Relaxed structures from a DFT study of an O vacancy near the interface of amorphous SiO2 on amorphous InGaZnO4

They can include metastable forms and reference structures, such as a clean host or a free molecule. Learned potentials proposed many of the starting structures, and made any amorphous part.

A reaction's end (Ga20H2In20O149Si35Zn20, charge +2), relaxed in r2SCAN:
246
Lattice="11 0 0 0 11 0 0 0 26.3236" pbc="T T T"
Si 9.319 10.082 0.15
O 4.756 10.272 0.1
O 6.733 1.884 0.347
O 7.629 9.954 0.252
O 9.772 0.547 0.509
O 4.667 3.731 0.535
O 1.569 7.474 0.515
Zn 8.848 2.154 0.577
Zn 0.456 5.795 0.594
Ga 6.285 0.165 0.734
O 2.179 2.519 0.745
O 2.105 10.426 0.822
In 5.405 5.776 0.866
O 9.546 6.018 1.006
O 6.622 7.457 1.155
O 10.018 9.028 1.204
In 8.605 7.574 1.873
Ga 0.937 8.732 1.888
Zn 3.027 3.879 1.971
In 1.901 1.012 2.197
O 9.072 3.222 2.179
O 1.07 4.732 2.216
O 6.053 10.828 2.512
O 4.315 5.419 2.656
Zn 4.605 9.406 2.66
O 2.723 8.473 2.834
Ga 10.697 3.617 2.878
O 0.016 7.471 3.102
O 0.749 10.272 3.142
O 6.026 2.871 3.165
O 0.504 2.052 3.397
O 3.51 10.951 3.356
Zn 7.875 2.485 3.452
O 3.173 2.562 3.47
Zn 3.679 7.006 3.729
O 8.17 8.538 3.681
Ga 5.568 4.541 3.765
Zn 7.424 10.296 3.834
O 7.03 5.655 3.939
Zn 0.84 5.889 3.881
In 5.039 1.241 3.998
O 8.57 0.834 4.231
O 5.142 8.26 4.24
Ga 2.25 9.844 4.161
O 10.36 4.506 4.549
In 10.647 0.605 4.632
Zn 6.838 7.436 4.845
In 9.972 8.114 4.775
O 2.421 6.162 4.964
Ga 2.554 2.205 5.178
O 6.214 10.946 5.296
O 4.775 4.609 5.434
In 8.393 4.947 5.395
O 1.744 0.567 5.458
O 7.297 3.158 5.592
O 2.68 9.016 5.713
O 10.575 9.806 5.694
O 4.27 1.909 5.941
O 8.619 6.964 5.915
Zn 5.039 9.371 5.926
O 0.2 6.991 6.171
In 7.856 1.203 6.343
O 1.847 3.551 6.318
Zn 10.817 3.558 6.325
Ga 3.159 4.978 6.271
O 10.042 1.752 6.401
Ga 1.924 7.529 6.513
Ga 5.65 3.517 6.702
O 6.193 7.994 6.903
O 9.407 4.696 7.349
In 2.102 10.476 7.298
O 3.19 6.445 7.429
Ga 10.008 6.514 7.517
Zn 10.052 10.172 7.459
O 8.182 10.382 7.482
O 6.182 1.893 7.646
O 4.3 10.174 7.567
Ga 4.573 0.989 7.675
O 6.533 4.943 7.681
O 3.991 3.94 7.87
Ga 7.497 8.75 7.939
Zn 5.29 6.621 8.017
O 1.564 8.591 8.142
O 2.808 1.29 8.291
O 0.378 0.036 8.441
Ga 2.396 3.075 8.412
Zn 10.333 1.698 8.476
O 8.473 2.254 8.616
Ga 7.904 4.07 8.645
O 8.819 7.541 8.575
O 0.568 3.225 8.811
O 0.409 6.122 8.8
In 2.333 7.04 9.431
Ga 6.821 1.616 9.543
O 4.424 7.699 9.465
O 5.119 0.723 9.659
Zn 4.83 4.223 9.766
Ga 10.902 4.66 9.761
O 7.037 9.038 9.772
In 4.844 9.656 9.834
Zn 0.845 9.678 9.944
O 6.571 3.418 10.023
O 8.982 5.029 9.997
O 3.118 3.122 10.246
Ga 8.034 7.048 10.241
O 6.465 6.229 10.522
O 2.755 10.127 10.481
O 3.6 5.637 10.563
In 3.047 1.142 10.727
O 10.326 10.602 10.79
H 8.643 4.737 10.896
O 7.539 0.924 11.111
O 1.374 8.085 11.069
In 8.396 9.986 11.127
Ga 4.92 6.853 11.302
O 0.677 5.021 11.396
O 9.814 2.643 11.47
Zn 2.541 4.355 11.626
O 9.11 7.652 11.572
Ga 10.633 1.058 11.902
O 4.83 8.715 11.943
O 1.405 1.602 12.108
In 7.687 2.829 12.139
H 7.998 4.563 12.258
In 0.184 7.009 12.377
O 3.909 0.4 12.478
In 2.772 9.228 12.612
Zn 10.729 3.863 12.693
O 5.642 2.582 12.861
O 7.603 9.574 12.99
O 4.591 6.196 13.062
O 9.935 0.086 13.402
Si 4.907 1.217 13.441
O 2.812 4.461 13.541
O 2.126 7.183 13.47
Zn 8.501 7.904 13.523
O 10.256 5.547 13.609
Ga 5.756 9.219 13.56
O 10.427 8.445 13.75
Si 3.197 6.057 13.877
O 1.378 10.313 13.855
O 5.962 0.132 13.977
Zn 7.919 0.224 14.053
O 8.282 2.109 14.128
In 1.821 1.536 14.199
O 10.931 2.659 14.185
Si 10.819 9.942 14.19
O 6.566 7.684 14.276
In 4.852 3.904 14.403
O 4.056 9.247 14.513
O 3.94 1.947 14.553
O 6.404 5.02 15.008
Si 9.548 2.578 15.052
Si 9.756 5.507 15.154
O 8.533 6.586 15.249
Si 6.861 6.503 15.357
O 3.56 5.885 15.491
O 9.192 4.064 15.569
O 10.359 10.097 15.745
O 10.972 5.868 16.131
Si 4.026 9.608 16.114
O 1.663 1.818 16.181
O 9.742 1.601 16.316
O 5.391 10.403 16.433
O 7.892 10.847 16.433
O 2.759 10.478 16.582
Si 9.504 0.061 16.721
O 4.363 3.784 16.752
O 6.472 7.014 16.84
Si 3.532 5.208 16.985
O 4.131 8.287 17.021
Si 6.495 0.204 17.246
O 6.167 1.803 17.184
Si 2.344 0.901 17.285
O 2.031 4.941 17.485
Si 0.526 5.562 17.609
Si 4.878 2.592 17.805
Si 5.234 7.401 17.804
O 3.677 1.547 17.973
O 4.383 6.035 18.077
O 9.868 10.755 18.246
O 0.589 7.014 18.309
O 1.32 0.666 18.51
O 10.577 4.559 18.452
O 6.554 10.696 18.779
O 5.864 8.143 19.107
Si 10.861 0.654 19.183
O 5.314 3.278 19.196
O 10.097 2.077 19.268
O 2.63 8.105 19.595
Si 10.36 3.591 19.738
Si 1.186 7.388 19.75
Si 5.935 9.62 19.831
O 4.393 9.952 20.215
O 3.15 4.018 20.416
O 0.207 8.401 20.536
O 0.048 0.021 20.646
O 0.691 3.513 20.633
Si 4.743 3.911 20.574
O 1.379 6.028 20.583
O 9.156 4.14 20.696
O 5.281 5.421 20.815
Si 3.365 8.869 20.825
Si 1.8 4.564 21.087
O 6.745 9.696 21.219
Si 0.617 9.717 21.404
O 2.225 9.679 21.64
O 4.102 7.719 21.723
O 5.099 2.996 21.854
Si 5.027 6.431 22.056
Si 8.879 3.966 22.284
O 6.495 6.947 22.447
O 7.624 2.998 22.533
O 1.927 4.667 22.686
Si 6.819 10.34 22.73
O 6.136 0.81 22.783
Si 6.167 2.409 22.917
O 8.931 8.008 22.872
O 10.939 9.689 22.852
O 10.226 3.441 23.003
O 8.411 10.575 23.012
O 8.554 5.389 23.058
Si 7.869 6.868 23.247
O 4.364 5.558 23.281
Si 9.474 9.44 23.438
O 6.165 9.389 23.844
Si 2.926 5.054 23.879
O 5.769 2.863 24.436
Si 10.609 3.429 24.581
O 2.364 6.351 24.692
O 0.769 2.335 24.839
O 2.988 3.705 24.797
O 7.591 6.921 24.856
O 9.65 9.428 25.035
O 2.84 9.088 25.076
O 3.028 0.926 25.16
O 10.934 4.915 25.198
O 9.165 3.152 25.311
Si 2.277 2.373 25.443
In 8.731 5.252 25.621
In 6.201 8.454 25.633
Si 2.758 7.568 25.687
Si 3.161 10.466 25.908
Si 5.954 3.195 26.013
O 6.884 4.534 26.242
O 4.316 7.269 26.153

A reaction's end (Ga20H2In20O149Si35Zn20, charge +2), relaxed in r2SCAN:
246
Lattice="11 0 0 0 11 0 0 0 26.3236" pbc="T T T"
Si 9.322 10.078 0.149
O 4.755 10.27 0.104
O 7.632 9.958 0.254
O 6.732 1.886 0.35
O 9.781 0.543 0.504
O 4.668 3.737 0.539
O 1.576 7.471 0.518
Zn 8.85 2.146 0.559
Zn 0.466 5.792 0.582
Ga 6.285 0.165 0.733
O 2.182 2.508 0.738
O 2.105 10.414 0.815
In 5.417 5.779 0.881
O 9.556 6.011 1.006
O 6.64 7.456 1.158
O 10.022 9.026 1.204
In 8.622 7.567 1.882
Ga 0.941 8.729 1.887
Zn 3.036 3.875 1.96
In 1.9 1.002 2.186
O 9.085 3.21 2.165
O 1.086 4.728 2.202
O 6.051 10.835 2.511
O 4.322 5.419 2.667
Zn 4.599 9.412 2.656
O 2.717 8.473 2.843
Ga 10.713 3.61 2.856
O 0.013 7.466 3.1
O 0.75 10.273 3.132
O 6.036 2.877 3.172
O 0.515 2.049 3.396
Zn 7.88 2.467 3.424
O 3.505 10.955 3.351
O 3.182 2.569 3.468
Zn 3.685 7.011 3.731
O 8.18 8.542 3.686
Ga 5.572 4.543 3.778
Zn 7.415 10.292 3.837
O 7.035 5.663 3.93
Zn 0.848 5.886 3.87
In 5.034 1.249 3.994
O 8.568 0.832 4.229
O 5.149 8.267 4.229
Ga 2.245 9.851 4.168
O 10.377 4.499 4.52
In 10.644 0.598 4.621
Zn 6.846 7.444 4.847
In 9.981 8.116 4.782
O 2.428 6.156 4.967
Ga 2.549 2.198 5.168
O 6.203 10.957 5.29
In 8.417 4.942 5.351
O 1.747 0.559 5.451
O 4.793 4.627 5.457
O 7.293 3.169 5.612
O 2.702 9.016 5.714
O 10.65 9.794 5.684
O 4.261 1.908 5.937
O 8.633 6.958 5.916
Zn 5.042 9.385 5.919
O 0.214 6.993 6.172
In 7.844 1.201 6.349
O 1.833 3.542 6.308
Zn 10.806 3.535 6.311
Ga 3.152 4.959 6.265
O 10.037 1.724 6.405
Ga 1.937 7.528 6.512
Ga 5.673 3.53 6.719
O 6.196 7.99 6.872
O 9.415 4.677 7.274
In 2.091 10.467 7.297
O 3.214 6.439 7.426
Zn 10.05 10.172 7.426
O 8.191 10.32 7.375
Ga 10.015 6.484 7.5
O 4.305 10.179 7.58
Ga 4.548 1.007 7.677
O 6.167 1.897 7.657
O 6.514 4.947 7.751
O 3.956 3.918 7.863
Zn 5.252 6.611 7.905
Ga 7.481 8.731 7.96
O 1.616 8.571 8.153
O 2.775 1.284 8.274
O 0.365 0.003 8.448
Ga 2.344 3.062 8.397
Zn 10.315 1.676 8.485
O 8.451 2.24 8.622
O 8.811 7.517 8.589
Ga 7.943 4.073 8.673
O 0.529 3.213 8.811
O 0.43 6.106 8.792
In 2.349 7.012 9.434
O 4.544 7.633 9.492
Ga 6.784 1.634 9.568
O 5.067 0.771 9.674
Zn 4.766 4.146 9.736
O 6.955 9.19 9.695
Ga 10.861 4.655 9.77
In 4.825 9.668 9.79
O 9.012 5.003 9.927
O 6.542 3.449 10.05
Zn 0.836 9.668 9.965
O 3.063 3.117 10.237
Ga 8.408 6.743 10.26
O 2.756 10.123 10.459
O 3.635 5.617 10.577
In 3.027 1.137 10.731
O 10.296 10.601 10.792
O 6.661 6.298 10.925
O 7.527 0.952 11.126
O 1.414 8.074 11.076
In 8.348 9.979 11.053
Ga 4.872 6.898 11.325
O 0.689 5.019 11.395
O 9.776 2.652 11.497
H 6.896 5.559 11.549
Zn 2.536 4.346 11.642
O 9.226 7.638 11.581
Ga 10.594 1.057 11.915
O 4.817 8.737 11.938
O 1.376 1.587 12.103
In 7.684 2.904 12.11
In 0.23 7 12.413
O 3.864 0.391 12.5
H 7.66 4.624 12.486
In 2.779 9.248 12.629
Zn 10.717 3.871 12.686
O 5.613 2.563 12.863
O 7.605 9.554 12.931
O 4.608 6.231 13.071
O 9.936 0.077 13.421
Si 4.891 1.197 13.446
O 2.86 4.456 13.549
O 2.143 7.173 13.488
Zn 8.527 7.916 13.514
O 10.246 5.54 13.613
Ga 5.766 9.206 13.555
O 10.442 8.435 13.781
Zn 7.919 0.245 13.942
Si 3.224 6.054 13.894
O 1.377 10.31 13.869
O 5.964 0.109 13.951
O 8.277 2.12 14.106
In 1.81 1.529 14.201
O 10.927 2.658 14.18
Si 10.82 9.936 14.214
O 6.601 7.687 14.269
In 4.871 3.858 14.443
O 4.064 9.231 14.519
O 3.94 1.91 14.584
Si 9.539 2.571 15.043
O 6.379 5.037 15.042
Si 9.755 5.496 15.161
O 8.54 6.578 15.269
Si 6.871 6.513 15.37
O 3.569 5.893 15.506
O 9.187 4.054 15.573
O 10.364 10.092 15.766
O 10.984 5.851 16.127
Si 4.026 9.609 16.118
O 1.655 1.819 16.183
O 9.73 1.594 16.307
O 5.385 10.414 16.429
O 7.886 10.833 16.457
O 2.753 10.477 16.575
Si 9.493 0.057 16.727
O 4.363 3.78 16.76
O 6.479 7.051 16.841
Si 3.543 5.212 16.996
O 4.129 8.296 17.039
O 6.166 1.805 17.188
Si 6.492 0.203 17.251
Si 2.339 0.899 17.283
O 2.043 4.949 17.498
Si 0.533 5.561 17.61
Si 4.875 2.585 17.812
Si 5.239 7.412 17.813
O 3.673 1.542 17.974
O 4.404 6.036 18.083
O 0.586 7.016 18.307
O 9.865 10.758 18.254
O 1.321 0.662 18.511
O 10.584 4.558 18.452
O 6.533 10.704 18.789
O 5.864 8.146 19.123
Si 10.862 0.654 19.185
O 5.308 3.271 19.204
O 10.101 2.079 19.268
O 2.625 8.1 19.6
Si 10.363 3.592 19.737
Si 1.177 7.391 19.75
Si 5.928 9.625 19.843
O 4.385 9.95 20.23
O 3.15 4.035 20.42
O 0.2 8.408 20.532
O 0.693 3.514 20.637
Si 4.741 3.91 20.58
O 1.363 6.032 20.589
O 0.052 0.027 20.651
O 9.156 4.142 20.691
O 5.292 5.416 20.822
Si 3.359 8.862 20.833
Si 1.796 4.571 21.091
O 6.742 9.704 21.229
Si 0.613 9.719 21.405
O 2.219 9.669 21.649
O 4.096 7.709 21.728
O 5.089 2.993 21.861
Si 5.029 6.427 22.059
Si 8.876 3.967 22.278
O 7.618 3.003 22.526
O 6.494 6.952 22.452
O 1.925 4.671 22.691
Si 6.816 10.344 22.74
O 6.134 0.813 22.797
Si 6.164 2.413 22.92
O 8.929 8.009 22.869
O 10.935 9.691 22.854
O 10.223 3.438 22.995
O 8.409 10.577 23.023
O 8.556 5.39 23.053
Si 7.871 6.867 23.245
O 4.369 5.551 23.284
Si 9.472 9.439 23.439
Si 2.931 5.046 23.881
O 6.163 9.392 23.853
O 5.773 2.873 24.44
Si 10.609 3.427 24.572
O 2.375 6.337 24.707
O 0.767 2.331 24.832
O 2.993 3.691 24.791
O 7.597 6.917 24.856
O 9.649 9.418 25.037
O 2.85 9.077 25.072
O 3.026 0.915 25.151
O 10.935 4.913 25.19
O 9.163 3.152 25.302
Si 2.276 2.363 25.435
In 8.735 5.25 25.622
In 6.212 8.45 25.638
Si 2.768 7.561 25.693
Si 3.163 10.458 25.903
Si 5.956 3.199 26.018
O 4.326 7.268 26.166
O 6.89 4.534 26.255

A reaction's end (Ga20H2In20O149Si35Zn20, charge +2), relaxed in r2SCAN:
246
Lattice="11 0 0 0 11 0 0 0 26.3236" pbc="T T T"
Si 9.328 10.082 0.139
O 4.772 10.286 0.079
O 7.639 9.967 0.239
O 6.74 1.896 0.355
O 9.789 0.548 0.483
O 4.673 3.746 0.54
O 1.579 7.485 0.517
Zn 8.861 2.151 0.551
Zn 0.471 5.802 0.579
Ga 6.294 0.173 0.731
O 2.192 2.52 0.736
O 2.127 10.432 0.816
In 5.423 5.79 0.891
O 9.563 6.022 1.004
O 6.652 7.465 1.157
O 10.025 9.034 1.201
In 8.632 7.573 1.893
Ga 0.942 8.733 1.894
Zn 3.045 3.884 1.966
In 1.917 1.013 2.19
O 9.092 3.218 2.156
O 1.093 4.74 2.198
O 6.059 10.834 2.508
O 4.335 5.423 2.677
Zn 4.61 9.413 2.672
Ga 10.72 3.619 2.849
O 2.724 8.474 2.843
O 0.009 7.477 3.106
O 0.76 10.28 3.129
O 6.045 2.879 3.184
O 0.516 2.054 3.382
Zn 7.89 2.465 3.41
O 3.515 10.957 3.358
O 3.189 2.574 3.473
Zn 3.689 7.015 3.744
O 8.183 8.542 3.697
Ga 5.585 4.547 3.792
Zn 7.418 10.291 3.842
O 7.051 5.662 3.936
Zn 0.855 5.898 3.869
In 5.041 1.25 4.003
O 8.576 0.834 4.224
O 5.155 8.268 4.24
Ga 2.252 9.851 4.167
O 10.383 4.511 4.512
In 10.657 0.606 4.618
In 9.981 8.123 4.798
Zn 6.846 7.436 4.866
O 2.43 6.157 4.968
Ga 2.561 2.216 5.18
O 6.207 10.956 5.29
O 1.758 0.575 5.449
In 8.431 4.939 5.362
O 4.816 4.642 5.475
O 7.298 3.174 5.634
O 2.69 9.014 5.714
O 10.665 9.805 5.689
O 4.275 1.928 5.948
O 8.628 6.958 5.929
Zn 5.046 9.374 5.937
O 0.206 6.994 6.181
In 7.86 1.197 6.339
O 1.852 3.561 6.316
Zn 10.835 3.566 6.295
Ga 3.173 4.976 6.278
O 10.058 1.755 6.381
Ga 1.93 7.53 6.522
Ga 5.68 3.526 6.738
O 6.186 7.961 6.888
O 9.434 4.68 7.291
O 8.198 10.293 7.338
In 2.079 10.476 7.288
O 3.205 6.445 7.432
Zn 10.053 10.154 7.44
Ga 10.006 6.502 7.523
O 4.286 10.192 7.566
Ga 4.533 1.014 7.68
O 6.177 1.867 7.661
O 6.509 4.879 7.848
O 3.989 3.93 7.886
Zn 5.278 6.619 8.013
Ga 7.49 8.706 7.956
O 1.587 8.592 8.154
O 2.761 1.3 8.281
Zn 10.356 1.702 8.433
Ga 2.388 3.093 8.441
O 0.356 0.014 8.456
O 8.477 2.211 8.602
O 8.806 7.503 8.622
Ga 7.983 4.04 8.71
O 0.443 6.127 8.79
O 0.565 3.223 8.852
In 2.353 7.03 9.435
Ga 6.803 1.549 9.507
O 4.445 7.695 9.477
O 5.044 0.774 9.671
O 6.933 9.211 9.659
Zn 4.891 4.214 9.768
Ga 10.871 4.687 9.757
In 4.821 9.684 9.796
O 9.027 4.972 9.969
Zn 0.834 9.663 9.954
O 6.626 3.339 10.157
O 3.133 3.126 10.26
Ga 8.24 6.675 10.275
O 2.738 10.129 10.498
O 3.65 5.632 10.562
O 6.528 6.223 10.634
In 3.003 1.147 10.72
O 10.295 10.54 10.832
O 7.526 0.786 11.037
O 1.387 8.066 11.079
In 8.365 9.825 11.061
Ga 4.949 6.884 11.293
O 0.689 5.009 11.4
O 9.686 2.629 11.559
Zn 2.567 4.38 11.617
O 9.125 7.607 11.576
Ga 10.552 1.02 11.912
O 4.825 8.745 11.935
In 7.632 2.649 12.042
O 1.316 1.611 12.071
H 7.344 4.965 12.225
In 0.187 6.993 12.386
O 3.818 0.465 12.526
In 2.764 9.216 12.606
Zn 10.751 3.849 12.665
O 5.649 2.597 12.871
H 7.55 4.765 12.932
O 7.604 9.548 12.975
O 4.595 6.254 13.067
Si 4.89 1.235 13.448
O 9.916 0.089 13.459
O 2.845 4.473 13.538
O 2.11 7.178 13.496
Zn 8.505 7.901 13.537
Ga 5.756 9.211 13.546
O 10.19 5.527 13.584
O 10.425 8.436 13.759
O 1.365 10.307 13.845
O 5.96 0.135 13.919
Si 3.211 6.073 13.88
Zn 7.919 0.207 14.037
O 8.255 2.137 14.076
In 1.82 1.518 14.151
O 10.927 2.671 14.175
Si 10.815 9.93 14.209
O 6.567 7.704 14.323
In 4.841 3.908 14.45
O 4.053 9.249 14.503
O 3.958 1.966 14.587
Si 9.533 2.578 15.015
O 6.416 5.03 14.992
Si 9.745 5.493 15.147
O 8.535 6.585 15.271
Si 6.864 6.51 15.384
O 3.575 5.886 15.498
O 9.168 4.054 15.559
O 10.369 10.072 15.77
O 1.655 1.789 16.135
O 10.982 5.842 16.104
Si 4.029 9.61 16.102
O 9.716 1.589 16.27
O 5.379 10.438 16.398
O 7.882 10.838 16.412
O 2.752 10.457 16.584
Si 9.495 0.055 16.709
O 4.376 3.798 16.767
O 6.48 6.976 16.878
Si 3.53 5.215 16.996
O 4.167 8.296 17.013
Si 6.49 0.206 17.232
O 6.171 1.809 17.189
Si 2.335 0.893 17.257
O 2.028 4.929 17.477
Si 0.526 5.56 17.593
Si 4.874 2.587 17.809
Si 5.237 7.398 17.823
O 3.666 1.549 17.945
O 4.36 6.049 18.097
O 9.845 10.777 18.243
O 0.598 7.018 18.279
O 10.568 4.572 18.443
O 1.305 0.679 18.481
O 6.547 10.684 18.759
O 5.864 8.139 19.126
Si 10.853 0.666 19.17
O 5.301 3.26 19.208
O 10.097 2.093 19.258
O 2.631 8.12 19.571
Si 10.354 3.605 19.732
Si 1.189 7.398 19.723
Si 5.934 9.626 19.832
O 4.392 9.961 20.21
O 3.146 4.017 20.428
O 0.205 8.41 20.506
O 0.051 0.03 20.63
O 0.685 3.534 20.628
Si 4.739 3.905 20.584
O 1.389 6.041 20.56
O 9.148 4.148 20.688
O 5.282 5.416 20.809
Si 3.362 8.873 20.811
Si 1.797 4.58 21.085
O 6.747 9.719 21.216
Si 0.612 9.72 21.384
O 2.22 9.678 21.625
O 4.098 7.719 21.703
O 5.097 2.996 21.867
Si 5.027 6.435 22.044
Si 8.876 3.972 22.277
O 6.495 6.953 22.431
O 7.625 2.998 22.527
O 1.918 4.697 22.685
Si 6.821 10.346 22.735
O 6.136 0.814 22.803
O 10.935 9.688 22.832
Si 6.171 2.414 22.927
O 8.928 8.009 22.86
O 10.228 3.449 22.99
O 8.55 5.393 23.048
O 8.414 10.578 23.015
Si 7.865 6.871 23.238
O 4.364 5.565 23.27
Si 9.475 9.438 23.431
O 6.171 9.381 23.838
Si 2.929 5.062 23.877
O 5.781 2.879 24.444
Si 10.613 3.442 24.569
O 2.38 6.352 24.706
O 0.771 2.348 24.832
O 2.995 3.705 24.782
O 7.589 6.922 24.847
O 9.659 9.417 25.027
O 3.031 0.93 25.143
O 2.856 9.09 25.071
O 10.938 4.928 25.183
O 9.167 3.166 25.297
Si 2.282 2.377 25.433
In 8.736 5.264 25.622
In 6.214 8.46 25.637
Si 2.773 7.575 25.696
Si 3.176 10.473 25.897
Si 5.963 3.209 26.023
O 4.33 7.279 26.171
O 6.894 4.544 26.259

A reaction's end (Ga20H2In20O149Si35Zn20, charge +2), relaxed in HSE06:
246
Lattice="11 0 0 0 11 0 0 0 26.3236" pbc="T T T"
O 4.772 10.301 0.027
Si 9.314 10.07 0.127
O 7.627 9.955 0.246
O 9.773 0.536 0.446
O 6.726 1.893 0.357
Zn 8.858 2.143 0.518
O 4.67 3.747 0.53
O 1.577 7.493 0.523
Zn 0.445 5.818 0.58
Ga 6.275 0.166 0.714
O 2.189 2.503 0.731
O 2.16 10.441 0.82
In 5.397 5.783 0.867
O 9.535 6.039 1.004
O 6.64 7.443 1.114
O 10.01 9.035 1.198
In 8.598 7.598 1.851
Ga 0.943 8.726 1.907
Zn 3.032 3.868 1.962
O 9.095 3.199 2.135
In 1.917 1.004 2.186
O 1.07 4.729 2.193
O 6.028 10.827 2.491
O 4.332 5.423 2.666
Zn 4.583 9.419 2.702
Ga 10.709 3.602 2.844
O 2.715 8.479 2.863
O 0.022 7.473 3.109
O 0.759 10.281 3.111
O 6.023 2.869 3.201
O 0.501 2.034 3.366
Zn 7.873 2.466 3.376
O 3.497 10.961 3.39
O 3.162 2.559 3.47
Zn 3.673 7.009 3.749
O 8.17 8.538 3.664
Ga 5.562 4.539 3.789
Zn 7.416 10.303 3.81
Zn 0.843 5.877 3.864
In 5.026 1.247 4.005
O 7.023 5.645 3.951
O 8.558 0.847 4.21
Ga 2.223 9.86 4.182
O 5.141 8.262 4.257
O 10.362 4.486 4.508
In 10.627 0.609 4.596
Zn 6.848 7.437 4.839
In 9.963 8.1 4.767
O 2.411 6.151 4.981
Ga 2.54 2.181 5.173
In 8.419 4.939 5.349
O 6.212 10.966 5.277
O 1.712 0.557 5.459
O 4.774 4.608 5.464
O 7.292 3.184 5.636
O 10.585 9.805 5.621
O 2.658 9.024 5.726
O 4.241 1.882 5.932
O 8.627 6.95 5.898
Zn 5.068 9.399 5.936
O 0.196 7.028 6.19
In 7.83 1.21 6.332
O 1.825 3.534 6.298
Zn 10.797 3.529 6.305
Ga 3.138 4.951 6.274
O 10.015 1.717 6.395
Ga 1.925 7.531 6.527
Ga 5.681 3.547 6.73
O 6.211 8.012 6.895
O 9.414 4.689 7.265
In 2.087 10.471 7.308
O 3.203 6.437 7.43
Zn 10.047 10.198 7.37
O 8.184 10.348 7.389
Ga 10.007 6.488 7.506
O 6.152 1.906 7.649
O 4.294 10.19 7.579
Ga 4.537 1.014 7.675
O 6.494 4.953 7.772
O 3.933 3.91 7.863
Zn 5.24 6.642 7.903
Ga 7.488 8.758 7.982
O 1.626 8.579 8.169
O 2.766 1.279 8.276
Ga 2.337 3.05 8.408
O 0.345 10.995 8.44
Zn 10.302 1.684 8.482
O 8.436 2.255 8.625
O 8.803 7.521 8.595
Ga 7.931 4.079 8.678
O 0.526 3.221 8.808
O 0.431 6.118 8.796
In 2.348 7.027 9.441
O 4.533 7.659 9.499
Ga 6.769 1.656 9.561
O 5.062 0.775 9.664
Zn 4.753 4.147 9.723
O 6.951 9.224 9.705
Ga 10.869 4.667 9.765
In 4.814 9.685 9.794
O 9.02 5.003 9.911
O 6.529 3.46 10.049
Zn 0.829 9.671 9.975
O 3.055 3.108 10.246
Ga 8.428 6.738 10.267
O 2.753 10.136 10.477
O 3.642 5.632 10.565
In 3.034 1.139 10.754
O 10.279 10.596 10.809
O 6.669 6.314 10.914
O 7.509 0.978 11.117
O 1.426 8.068 11.093
In 8.323 10.03 11.055
Ga 4.878 6.917 11.314
O 0.691 5.009 11.395
O 9.784 2.621 11.527
H 6.883 5.562 11.512
Zn 2.547 4.371 11.635
O 9.254 7.585 11.603
Ga 10.606 1.035 11.945
O 4.816 8.753 11.937
O 1.388 1.548 12.13
In 7.698 2.885 12.13
In 0.243 6.99 12.428
O 3.895 0.394 12.494
H 7.694 4.602 12.472
In 2.785 9.236 12.635
Zn 10.72 3.857 12.692
O 5.637 2.558 12.903
O 7.613 9.553 12.919
O 4.622 6.285 13.062
O 9.953 0.057 13.448
Si 4.906 1.191 13.456
O 2.922 4.472 13.537
O 2.157 7.168 13.493
Zn 8.537 7.91 13.502
O 10.284 5.521 13.631
Ga 5.773 9.202 13.551
O 10.455 8.421 13.794
Si 3.257 6.069 13.893
O 1.388 10.287 13.887
O 5.975 0.1 13.955
Zn 7.931 0.223 13.988
O 8.307 2.1 14.114
In 1.814 1.494 14.218
O 10.951 2.643 14.193
Si 10.832 9.914 14.234
O 6.62 7.705 14.293
In 4.87 3.839 14.46
O 4.078 9.238 14.523
O 3.937 1.899 14.579
Si 9.564 2.553 15.05
O 6.362 5.045 15.02
Si 9.768 5.478 15.167
O 8.545 6.549 15.247
Si 6.882 6.505 15.364
O 3.586 5.893 15.505
O 9.208 4.035 15.576
O 10.365 10.07 15.783
O 10.975 5.852 16.148
Si 4.053 9.605 16.121
O 1.669 1.778 16.192
O 9.754 1.576 16.312
O 5.401 10.427 16.431
O 7.898 10.844 16.471
O 2.779 10.454 16.599
Si 9.508 0.046 16.741
O 4.364 3.779 16.77
O 6.514 7.02 16.85
Si 3.555 5.22 16.995
O 4.18 8.289 17.027
O 6.169 1.808 17.209
Si 6.502 0.209 17.263
Si 2.355 0.874 17.297
O 2.054 4.971 17.494
Si 0.539 5.563 17.62
Si 4.874 2.584 17.825
Si 5.276 7.401 17.81
O 3.679 1.539 17.981
O 4.423 6.037 18.077
O 0.577 7.014 18.321
O 9.881 10.749 18.265
O 1.34 0.634 18.524
O 10.606 4.546 18.459
O 6.54 10.7 18.792
O 5.892 8.142 19.116
Si 10.882 0.637 19.194
O 5.298 3.268 19.217
O 10.134 2.066 19.268
O 2.619 8.106 19.598
Si 10.374 3.579 19.738
Si 1.18 7.387 19.757
Si 5.939 9.617 19.84
O 4.396 9.931 20.225
O 3.146 4.008 20.456
Si 4.737 3.895 20.597
O 1.385 6.025 20.58
O 0.208 8.394 20.553
O 0.064 0.011 20.659
O 0.689 3.519 20.655
O 9.149 4.112 20.672
O 5.28 5.401 20.831
Si 3.362 8.856 20.828
Si 1.795 4.569 21.105
O 6.752 9.71 21.221
Si 0.624 9.707 21.416
O 4.091 7.7 21.717
O 2.23 9.665 21.651
O 5.102 2.977 21.869
Si 5.021 6.422 22.058
Si 8.873 3.963 22.26
O 6.482 6.949 22.444
O 7.626 2.992 22.526
O 1.91 4.697 22.701
Si 6.833 10.34 22.732
O 6.151 0.806 22.808
O 8.926 8.004 22.843
Si 6.177 2.404 22.927
O 10.944 9.677 22.862
O 10.22 3.454 22.986
O 8.546 5.392 23
O 8.425 10.57 23.009
Si 7.87 6.86 23.216
O 4.354 5.561 23.285
Si 9.473 9.423 23.428
O 6.189 9.379 23.837
Si 2.92 5.062 23.888
O 5.786 2.868 24.443
Si 10.598 3.464 24.561
O 2.373 6.35 24.72
O 0.751 2.372 24.841
O 2.982 3.706 24.791
O 7.602 6.905 24.826
O 9.629 9.386 25.025
O 2.998 0.929 25.12
O 2.839 9.092 25.068
O 10.908 4.948 25.18
O 9.154 3.189 25.287
Si 2.264 2.376 25.429
In 8.72 5.268 25.632
In 6.216 8.447 25.613
Si 2.764 7.582 25.696
Si 3.173 10.481 25.879
Si 5.958 3.205 26.018
O 4.319 7.284 26.163
O 6.879 4.544 26.254
